Relaxed structures from a DFT study of SiF3N(CH3)2 adsorbed on Si-terminated hexagonal MoSi2(10-11)

They can include metastable forms and reference structures, such as a clean host or a free molecule. Learned potentials proposed many of the starting structures, and made any amorphous part.

A slab (C2F3H6Mo18NSi43), relaxed in rev-vdW-DF2 with the first 27 atoms held:
73
Lattice="10.3614 0 0 -1.1248 10.3002 0 0 0 25" pbc="T T F"
Si 4.466 0.665 6
Si 9.451 2.389 6.018
Si 7.545 4.098 6
Si 2.169 5.822 6.018
Si 0.262 7.532 6
Si 5.248 9.255 6.018
Si 1.502 1.751 6.596
Si 4.58 5.184 6.596
Si 7.659 8.617 6.596
Si 7.383 1.099 7.139
Mo 5.476 2.832 7.148
Si 0.1 4.532 7.139
Mo 8.555 6.265 7.148
Si 3.179 7.965 7.139
Mo 1.273 9.699 7.148
Mo 9.818 0.487 7.717
Mo 2.536 3.92 7.717
Mo 5.614 7.354 7.717
Si 3.408 1.566 8.296
Mo 8.417 3.292 8.287
Si 6.487 4.999 8.296
Mo 1.134 6.726 8.287
Si -0.796 8.433 8.296
Mo 4.213 10.159 8.287
Si 0.491 2.657 8.839
Si 3.57 6.09 8.839
Si 6.649 9.524 8.839
Si 1.391 0.373 9.374
Si 6.365 2.107 9.431
Si 4.47 3.806 9.373
Si 9.443 5.537 9.431
Si 7.55 7.24 9.374
Si 2.161 8.972 9.429
Si 8.769 1.482 10.086
Si 1.487 4.913 10.085
Si 4.568 8.345 10.081
Mo 2.343 2.558 10.479
Mo 5.425 5.989 10.472
Mo 8.5 9.426 10.48
Si 4.273 0.844 10.588
Si 7.353 4.274 10.595
Si 0.071 7.708 10.589
Mo 6.702 0.193 11.177
Mo 9.783 3.626 11.182
Mo 2.501 7.058 11.179
Mo 5.259 3.055 11.615
Mo 8.337 6.489 11.615
Mo 1.055 9.921 11.614
Si 0.317 1.281 11.834
Si 3.399 4.716 11.837
Si 6.471 8.145 11.839
Si 7.658 2.404 12.233
Si 0.377 5.841 12.231
Si 3.456 9.272 12.217
Si 8.772 0.018 12.829
Si 3.224 1.738 12.828
Si 1.496 3.455 12.829
Si 6.29 5.185 12.831
Si 4.564 6.895 12.819
Si 9.39 8.602 12.827
H 4.424 9.679 15.037
F 1.594 6.999 15.319
H 6.154 7.951 15.459
H 2.74 9.362 15.527
F 3.393 5.187 15.803
C 3.79 9.206 15.81
N 4.098 7.78 15.897
H 5.684 6.419 16.228
Si 2.882 6.642 16.18
C 5.497 7.501 16.223
H 3.98 9.724 16.768
H 5.774 7.917 17.208
F 2.375 6.547 17.686

A slab (C2F3H6Mo18NSi43), relaxed in rev-vdW-DF2 with the first 27 atoms held:
73
Lattice="10.3614 0 0 -1.1248 10.3002 0 0 0 25" pbc="T T F"
Si 4.466 0.665 6
Si 9.451 2.389 6.018
Si 7.545 4.098 6
Si 2.169 5.822 6.018
Si 0.262 7.532 6
Si 5.248 9.255 6.018
Si 1.502 1.751 6.596
Si 4.58 5.184 6.596
Si 7.659 8.617 6.596
Si 7.383 1.099 7.139
Mo 5.476 2.832 7.148
Si 0.1 4.532 7.139
Mo 8.555 6.265 7.148
Si 3.179 7.965 7.139
Mo 1.273 9.699 7.148
Mo 9.818 0.487 7.717
Mo 2.536 3.92 7.717
Mo 5.614 7.354 7.717
Si 3.408 1.566 8.296
Mo 8.417 3.292 8.287
Si 6.487 4.999 8.296
Mo 1.134 6.726 8.287
Si -0.796 8.433 8.296
Mo 4.213 10.159 8.287
Si 0.491 2.657 8.839
Si 3.57 6.09 8.839
Si 6.649 9.524 8.839
Si 1.391 0.373 9.374
Si 6.363 2.104 9.431
Si 4.471 3.806 9.372
Si 9.443 5.538 9.431
Si 7.549 7.24 9.373
Si 2.161 8.973 9.431
Si 8.768 1.481 10.086
Si 1.485 4.916 10.085
Si 4.563 8.349 10.087
Mo 2.342 2.56 10.475
Mo 5.423 5.99 10.474
Mo 8.499 9.425 10.479
Si 4.276 0.837 10.591
Si 7.353 4.274 10.59
Si 0.07 7.708 10.589
Mo 6.704 0.19 11.184
Mo 9.781 3.627 11.181
Mo 2.499 7.061 11.181
Mo 5.257 3.055 11.614
Mo 8.338 6.488 11.616
Mo 1.058 9.921 11.613
Si 0.321 1.282 11.833
Si 3.391 4.711 11.831
Si 6.476 8.148 11.828
Si 7.659 2.41 12.231
Si 0.377 5.843 12.235
Si 3.462 9.277 12.258
Si 8.786 0.023 12.827
Si 3.216 1.742 12.812
Si 1.488 3.457 12.831
Si 6.302 5.175 12.826
Si 4.563 6.877 12.804
Si 9.391 8.603 12.827
H 6.147 0.921 14.842
H 5.955 8.898 15.07
F 2.228 7.538 15.364
H 4.537 1.266 15.515
N 4.019 9.539 15.621
F 1.368 9.977 15.616
C 5.448 0.67 15.658
H 4.942 7.638 15.814
C 5.201 8.705 15.853
Si 2.492 8.947 16.051
H 5.916 0.958 16.617
H 5.662 8.923 16.834
F 2.293 8.69 17.611

A slab (C2F3H6Mo18NSi43), relaxed in rev-vdW-DF2 with the first 27 atoms held:
73
Lattice="10.3614 0 0 -1.1248 10.3002 0 0 0 25" pbc="T T F"
Si 4.466 0.665 6
Si 9.451 2.389 6.018
Si 7.545 4.098 6
Si 2.169 5.822 6.018
Si 0.262 7.532 6
Si 5.248 9.255 6.018
Si 1.502 1.751 6.596
Si 4.58 5.184 6.596
Si 7.659 8.617 6.596
Si 7.383 1.099 7.139
Mo 5.476 2.832 7.148
Si 0.1 4.532 7.139
Mo 8.555 6.265 7.148
Si 3.179 7.965 7.139
Mo 1.273 9.699 7.148
Mo 9.818 0.487 7.717
Mo 2.536 3.92 7.717
Mo 5.614 7.354 7.717
Si 3.408 1.566 8.296
Mo 8.417 3.292 8.287
Si 6.487 4.999 8.296
Mo 1.134 6.726 8.287
Si -0.796 8.433 8.296
Mo 4.213 10.159 8.287
Si 0.491 2.657 8.839
Si 3.57 6.09 8.839
Si 6.649 9.524 8.839
Si 1.391 0.372 9.373
Si 6.363 2.104 9.431
Si 4.471 3.807 9.373
Si 9.444 5.538 9.43
Si 7.549 7.24 9.374
Si 2.162 8.974 9.43
Si 8.769 1.481 10.085
Si 1.489 4.911 10.081
Si 4.565 8.349 10.086
Mo 2.345 2.554 10.471
Mo 5.422 5.993 10.479
Mo 8.501 9.425 10.479
Si 4.274 0.841 10.596
Si 7.353 4.275 10.591
Si 0.07 7.711 10.586
Mo 6.704 0.192 11.183
Mo 9.783 3.625 11.182
Mo 2.499 7.059 11.176
Mo 5.256 3.056 11.615
Mo 8.339 6.488 11.614
Mo 1.056 9.921 11.615
Si 0.322 1.283 11.835
Si 3.391 4.712 11.842
Si 6.475 8.146 11.833
Si 7.655 2.407 12.228
Si 0.378 5.843 12.22
Si 3.454 9.27 12.234
Si 8.784 0.019 12.827
Si 3.21 1.755 12.833
Si 1.484 3.465 12.82
Si 6.301 5.176 12.827
Si 4.564 6.887 12.829
Si 9.39 8.6 12.826
H 8.912 3.597 14.719
H 0.167 1.792 15.296
H 9.197 5.242 15.327
F 1.222 6.346 15.384
C 9.311 4.177 15.571
N 0.356 3.837 15.781
F 2.958 4.5 15.958
C 0.575 2.425 16.103
H 1.648 2.209 16.188
Si 1.482 5.019 16.221
H 8.7 3.947 16.463
H 0.076 2.144 17.048
F 1.441 5.462 17.749

A slab (C2F3H6Mo18NSi43), relaxed in rev-vdW-DF2 with the first 27 atoms held:
73
Lattice="10.3614 0 0 -1.1248 10.3002 0 0 0 25" pbc="T T F"
Si 4.466 0.665 6
Si 9.451 2.389 6.018
Si 7.545 4.098 6
Si 2.169 5.822 6.018
Si 0.262 7.532 6
Si 5.248 9.255 6.018
Si 1.502 1.751 6.596
Si 4.58 5.184 6.596
Si 7.659 8.617 6.596
Si 7.383 1.099 7.139
Mo 5.476 2.832 7.148
Si 0.1 4.532 7.139
Mo 8.555 6.265 7.148
Si 3.179 7.965 7.139
Mo 1.273 9.699 7.148
Mo 9.818 0.487 7.717
Mo 2.536 3.92 7.717
Mo 5.614 7.354 7.717
Si 3.408 1.566 8.296
Mo 8.417 3.292 8.287
Si 6.487 4.999 8.296
Mo 1.134 6.726 8.287
Si -0.796 8.433 8.296
Mo 4.213 10.159 8.287
Si 0.491 2.657 8.839
Si 3.57 6.09 8.839
Si 6.649 9.524 8.839
Si 1.391 0.373 9.373
Si 6.364 2.105 9.431
Si 4.47 3.807 9.373
Si 9.443 5.538 9.431
Si 7.549 7.239 9.372
Si 2.16 8.972 9.431
Si 8.765 1.483 10.091
Si 1.484 4.915 10.086
Si 4.564 8.35 10.086
Mo 2.342 2.559 10.479
Mo 5.421 5.993 10.476
Mo 8.502 9.424 10.472
Si 4.274 0.841 10.59
Si 7.354 4.268 10.59
Si 0.071 7.707 10.59
Mo 6.703 0.194 11.184
Mo 9.782 3.625 11.183
Mo 2.5 7.059 11.181
Mo 5.259 3.056 11.612
Mo 8.339 6.488 11.613
Mo 1.055 9.921 11.616
Si 0.323 1.287 11.832
Si 3.396 4.714 11.832
Si 6.473 8.144 11.832
Si 0.377 5.841 12.236
Si 3.455 9.275 12.235
Si 7.654 2.411 12.265
Si 8.783 0.015 12.8
Si 3.219 1.739 12.825
Si 1.494 3.46 12.831
Si 6.312 5.178 12.808
Si 4.57 6.885 12.83
Si 9.385 8.605 12.826
H 6.145 0.566 14.881
H 5.3 2.937 15.002
F 9.011 4.212 15.35
H 7.728 0.19 15.611
F 9.843 1.761 15.558
N 7.196 2.241 15.615
C 6.837 0.825 15.703
H 6.347 4.181 15.726
C 6.044 3.126 15.795
Si 8.739 2.801 16.026
H 6.335 0.598 16.661
H 5.56 2.959 16.775
F 8.972 3.027 17.585

A slab (C2F3H6Mo18NSi43), relaxed in rev-vdW-DF2 with the first 27 atoms held:
73
Lattice="10.3614 0 0 -1.1248 10.3002 0 0 0 25" pbc="T T F"
Si 4.466 0.665 6
Si 9.451 2.389 6.018
Si 7.545 4.098 6
Si 2.169 5.822 6.018
Si 0.262 7.532 6
Si 5.248 9.255 6.018
Si 1.502 1.751 6.596
Si 4.58 5.184 6.596
Si 7.659 8.617 6.596
Si 7.383 1.099 7.139
Mo 5.476 2.832 7.148
Si 0.1 4.532 7.139
Mo 8.555 6.265 7.148
Si 3.179 7.965 7.139
Mo 1.273 9.699 7.148
Mo 9.818 0.487 7.717
Mo 2.536 3.92 7.717
Mo 5.614 7.354 7.717
Si 3.408 1.566 8.296
Mo 8.417 3.292 8.287
Si 6.487 4.999 8.296
Mo 1.134 6.726 8.287
Si -0.796 8.433 8.296
Mo 4.213 10.159 8.287
Si 0.491 2.657 8.839
Si 3.57 6.09 8.839
Si 6.649 9.524 8.839
Si 1.391 0.372 9.373
Si 6.364 2.104 9.431
Si 4.471 3.807 9.373
Si 9.444 5.539 9.43
Si 7.549 7.24 9.374
Si 2.161 8.972 9.431
Si 8.769 1.481 10.084
Si 1.487 4.913 10.084
Si 4.565 8.349 10.086
Mo 2.345 2.556 10.473
Mo 5.421 5.992 10.479
Mo 8.501 9.426 10.479
Si 4.274 0.84 10.593
Si 7.353 4.276 10.588
Si 0.07 7.709 10.588
Mo 6.704 0.193 11.183
Mo 9.782 3.626 11.178
Mo 2.499 7.058 11.181
Mo 5.258 3.055 11.614
Mo 8.338 6.488 11.613
Mo 1.055 9.922 11.614
Si 0.318 1.282 11.833
Si 3.393 4.711 11.839
Si 6.475 8.147 11.834
Si 7.658 2.409 12.227
Si 0.378 5.841 12.228
Si 3.454 9.273 12.234
Si 8.779 0.02 12.828
Si 3.217 1.752 12.826
Si 1.48 3.457 12.822
Si 6.308 5.169 12.827
Si 4.57 6.884 12.829
Si 9.387 8.6 12.827
F 8.606 3.532 15.278
H 1.492 1.336 15.401
F -0.258 5.657 15.46
H 2.91 3.345 15.667
H 10.112 1.442 15.751
N 0.826 3.255 15.962
C 0.742 1.797 16.066
Si 9.804 4.217 16.065
H 2.166 4.88 16.178
C 2.14 3.79 16.32
H 0.935 1.452 17.098
H 2.4 3.562 17.369
F 9.257 4.481 17.537
